Relaxed structures: I4/mmm In(101) on C2/m SrBi2O4(100)

8 cells of In(101) on 3 of SrBi2O4(100), with [10-1] along [001]; the film is strained by +4.7% and −1.6% in the plane and −2.2% along its normal. The learned potential PET-MAD placed the film on the substrate, for up to three pairs of terminations. DFT then relaxed up to 6 Å on each side of the interface, with the rest of the substrate held and the rest of the film rigid, and the same atoms of each slab alone.

The interface (Bi24In40O48Sr12), relaxed in r2SCAN+rVV10:
124
Lattice="0 6.0357 0 -13.0122 0 0 0 0 43.2" pbc="T T F"
Bi -10.843 3.102 6.64
Bi -6.505 3.102 6.64
Bi -2.168 3.102 6.64
O -13.009 3.734 6.938
O -8.671 3.734 6.938
O -4.334 3.734 6.938
O -10.841 5.21 6.985
O -6.504 5.21 6.985
O -2.167 5.21 6.985
Bi -8.675 5.894 7.066
Bi -4.338 5.894 7.066
Bi -0.001 5.894 7.066
O -10.841 2.382 8.535
O -6.504 2.382 8.535
O -2.166 2.382 8.535
O -8.674 5.843 9.079
O -4.337 5.843 9.079
O 0.001 5.843 9.079
Sr -8.674 3.428 9.699
Sr -4.336 3.428 9.699
Sr 0.001 3.428 9.699
Sr -10.842 0.557 10.221
Sr -6.505 0.557 10.221
Sr -2.167 0.557 10.221
O -10.844 4.189 10.849
O -6.506 4.189 10.849
O -2.169 4.189 10.849
O -8.675 1.597 11.389
O -4.337 1.597 11.389
O 0 1.597 11.389
Bi -10.844 4.112 12.864
Bi -6.506 4.112 12.864
Bi -2.169 4.112 12.864
O -10.844 0.244 13.016
O -6.506 0.244 13.016
O -2.169 0.244 13.016
O -8.675 4.797 13.01
O -4.337 4.797 13.01
O 0 4.797 13.01
Bi -8.675 0.891 13.303
Bi -4.337 0.891 13.303
Bi 0 0.891 13.303
Bi -8.675 3.786 16.191
Bi -4.337 3.786 16.191
Bi 0 3.786 16.191
O -10.844 4.433 16.478
O -6.506 4.433 16.478
O -2.169 4.433 16.478
O -8.675 5.916 16.484
O -4.337 5.916 16.484
O 0 5.916 16.484
Bi -10.844 0.565 16.631
Bi -6.506 0.565 16.631
Bi -2.169 0.565 16.631
O -8.675 3.08 18.105
O -4.337 3.08 18.105
O 0 3.08 18.105
O -10.844 0.482 18.637
O -6.514 0.496 18.645
O -2.16 0.496 18.645
Sr -10.844 4.082 19.224
Sr -6.521 4.13 19.267
Sr -2.153 4.129 19.267
Sr -13 1.236 19.803
Sr -8.687 1.236 19.802
Sr -4.337 1.254 19.791
O -12.905 4.86 20.449
O -8.781 4.86 20.448
O -4.337 4.867 20.373
O -10.843 2.222 20.949
O -6.51 2.339 20.977
O -2.163 2.339 20.978
Bi -4.337 4.796 22.381
O -6.509 5.491 22.374
O -2.164 5.49 22.376
O -12.975 0.924 22.51
O -8.711 0.924 22.508
O -4.337 0.929 22.524
Bi -8.618 4.802 22.455
Bi -0.055 4.803 22.457
Bi -6.51 1.547 22.848
Bi -2.165 1.546 22.849
Bi -10.843 1.63 22.897
O -10.841 5.45 23.157
In -10.831 5.341 25.468
In -4.332 0.097 26.109
In -9.168 2.642 26.163
In -12.517 2.656 26.163
In -5.912 3.128 26.169
In -2.751 3.153 26.163
In -7.71 5.83 26.174
In -0.935 5.835 26.178
In -10.835 1.626 28.695
In -4.326 1.757 28.745
In -12.406 4.72 28.735
In -9.25 4.719 28.733
In -7.561 1.736 28.753
In -1.096 1.739 28.751
In -5.935 4.799 28.774
In -2.71 4.802 28.775
In -12.459 0.572 31.23
In -9.206 0.572 31.23
In -5.953 0.572 31.23
In -2.7 0.572 31.23
In -10.832 3.59 31.23
In -7.579 3.59 31.23
In -4.326 3.59 31.23
In -1.073 3.59 31.23
In -12.458 2.455 33.801
In -9.205 2.455 33.801
In -5.952 2.455 33.801
In -2.699 2.455 33.801
In -10.832 5.473 33.801
In -7.579 5.473 33.801
In -4.326 5.473 33.801
In -1.073 5.473 33.801
In -10.83 1.264 36.455
In -7.577 1.264 36.455
In -4.324 1.264 36.455
In -1.071 1.264 36.455
In -12.457 4.282 36.455
In -9.204 4.282 36.455
In -5.951 4.282 36.455
In -2.698 4.282 36.455

The strained slab of I4/mmm In(101) alone (In40), relaxed in r2SCAN+rVV10:
40
Lattice="0 6.0357 0 -13.0122 0 0 0 0 24" pbc="T T F"
In -12.448 2.896 6.816
In -9.196 2.902 6.818
In -5.945 2.9 6.811
In -2.69 2.896 6.818
In -10.826 5.911 6.814
In -7.57 5.921 6.814
In -4.316 5.915 6.819
In -1.066 5.92 6.815
In -10.821 1.704 9.479
In -7.567 1.701 9.481
In -4.317 1.706 9.48
In -1.063 1.704 9.482
In -12.45 4.724 9.48
In -9.198 4.724 9.481
In -5.945 4.718 9.48
In -2.69 4.722 9.481
In -12.451 0.577 12.001
In -9.198 0.577 12.001
In -5.945 0.577 12.001
In -2.691 0.577 12.001
In -10.824 3.595 12.001
In -7.571 3.595 12.001
In -4.318 3.595 12.001
In -1.065 3.595 12.001
In -12.45 2.46 14.572
In -9.197 2.46 14.572
In -5.944 2.46 14.572
In -2.691 2.46 14.572
In -10.824 5.478 14.572
In -7.571 5.478 14.572
In -4.318 5.478 14.572
In -1.065 5.478 14.572
In -10.822 1.268 17.226
In -7.569 1.268 17.226
In -4.316 1.268 17.226
In -1.063 1.268 17.226
In -12.449 4.286 17.226
In -9.196 4.286 17.226
In -5.943 4.286 17.226
In -2.69 4.286 17.226
